Relaxed crystal structures

CaMg30TiO32 (P4/mmm), relaxed in r2SCAN+U:
{"group": "P4/mmm", "cell": {"a": 8.468, "c": 8.489}, "sites": [["Ca", "1a", 0, 0, 0], ["Mg", "1b", 0, 0, 0.5], ["Mg", "1d", 0.5, 0.5, 0.5], ["Mg", "2e", 0, 0.5, 0.5], ["Mg", "2f", 0, 0.5, 0], ["Mg", "4j", 0.2509, 0.2509, 0], ["Mg", "4k", 0.2503, 0.2503, 0.5], ["Mg", "8s", 0.2532, 0, 0.2535], ["Mg", "8t", 0.2502, 0.5, 0.2517], ["Ti", "1c", 0.5, 0.5, 0], ["O", "2g", 0, 0, 0.2625], ["O", "2h", 0.5, 0.5, 0.261], ["O", "4i", 0, 0.5, 0.2527], ["O", "4l", 0.2621, 0, 0], ["O", "4m", 0.2517, 0, 0.5], ["O", "4n", 0.2469, 0.5, 0], ["O", "4o", 0.2488, 0.5, 0.5], ["O", "8r", 0.2499, 0.2499, 0.2496]]}

CaTi3O7 (Pnma), relaxed in r2SCAN+U:
{"group": "Pnma", "cell": {"a": 10.257, "b": 10.57, "c": 5.38}, "sites": [["Ca", "4c", 0.0798, 0.25, 0.1934], ["Ti", "4c", 0.2957, 0.25, 0.7083], ["Ti", "8d", 0.1846, 0.5205, 0.7169], ["O", "4c", 0.4589, 0.25, 0.6897], ["O", "8d", 0.0294, 0.5663, 0.7359], ["O", "8d", 0.2281, 0.1209, 0.4749], ["O", "8d", 0.2337, 0.1205, 0.9522]]}

CaTi5O11 (Pnma), relaxed in r2SCAN+U:
{"group": "Pnma", "cell": {"a": 12.075, "b": 17.796, "c": 3.772}, "sites": [["Ca", "4c", 0.1194, 0.25, 0.0058], ["Ti", "4c", 0.4076, 0.25, 0.9763], ["Ti", "8d", 0.067, 0.0772, 0.5004], ["Ti", "8d", 0.2282, 0.5753, 0.5005], ["O", "4c", 0.424, 0.25, 0.5016], ["O", "8d", 0.0459, 0.178, 0.501], ["O", "8d", 0.0792, 0.5449, 0.5002], ["O", "8d", 0.1066, 0.0766, 0.0006], ["O", "8d", 0.2097, 0.6751, 0.4995], ["O", "8d", 0.2401, 0.0543, 0.5005]]}

Mg6TiO8 (Fm-3m), relaxed in r2SCAN+U:
{"group": "Fm-3m", "cell": {"a": 8.431}, "sites": [["Mg", "24d", 0, 0.25, 0.25], ["Ti", "4a", 0, 0, 0], ["O", "8c", 0.25, 0.25, 0.25], ["O", "24e", 0.2319, 0, 0]]}

Ca6TiO8 (Fm-3m), relaxed in r2SCAN+U:
{"group": "Fm-3m", "cell": {"a": 9.419}, "sites": [["Ca", "24d", 0, 0.25, 0.25], ["Ti", "4a", 0, 0, 0], ["O", "8c", 0.25, 0.25, 0.25], ["O", "24e", 0.2132, 0, 0]]}

CaMgTi2O6 (R3), relaxed in r2SCAN+U:
{"group": "R3", "cell": {"a": 5.189, "c": 14.281}, "sites": [["Ca", "3a", 0, 0, 0], ["Mg", "3a", 0, 0, 0.2764], ["Ti", "3a", 0, 0, 0.4862], ["Ti", "3a", 0, 0, 0.7818], ["O", "9b", 0.0162, 0.4178, 0.0527], ["O", "9b", 0.0251, 0.6797, 0.5414]]}

CaMgTi2O6 (R3), relaxed in r2SCAN+U:
{"group": "R3", "cell": {"a": 5.258, "c": 13.682}, "sites": [["Ca", "3a", 0, 0, 0.98], ["Mg", "3a", 0, 0, 0.501], ["Ti", "3a", 0, 0, 0.2127], ["Ti", "3a", 0, 0, 0.7175], ["O", "9b", 0.0939, 0.3457, 0.2777], ["O", "9b", 0.6648, 0.9546, 0.7812]]}

Ca4Ti3O10 (Pbca), relaxed in r2SCAN+U:
{"group": "Pbca", "cell": {"a": 5.393, "b": 5.457, "c": 27.034}, "sites": [["Ca", "8c", 0.0061, 0.0401, 0.4303], ["Ca", "8c", 0.0076, 0.5403, 0.7947], ["Ti", "4a", 0, 0, 0], ["Ti", "8c", -0.0001, 0.0056, 0.8579], ["O", "8c", 0.0649, 0.5197, 0.2877], ["O", "8c", 0.0749, 0.5186, 0.5704], ["O", "8c", 0.2099, 0.7116, 0.1514], ["O", "8c", 0.21, 0.7083, 0.8693], ["O", "8c", 0.2086, 0.709, 0.9889]]}

MgTiO3 (R3c), relaxed in r2SCAN+U:
{"group": "R3c", "cell": {"a": 5.073, "c": 13.732}, "sites": [["Mg", "6a", 0, 0, 0], ["Ti", "6a", 0, 0, 0.2137], ["O", "18b", 0.0427, 0.3473, 0.2738]]}

MgTiO3 (R-3), relaxed in r2SCAN+U:
{"group": "R-3", "cell": {"a": 5.061, "c": 13.878}, "sites": [["Mg", "6c", 0, 0, 0.1451], ["Ti", "6c", 0, 0, 0.3554], ["O", "18f", 0.0184, 0.3719, 0.9201]]}
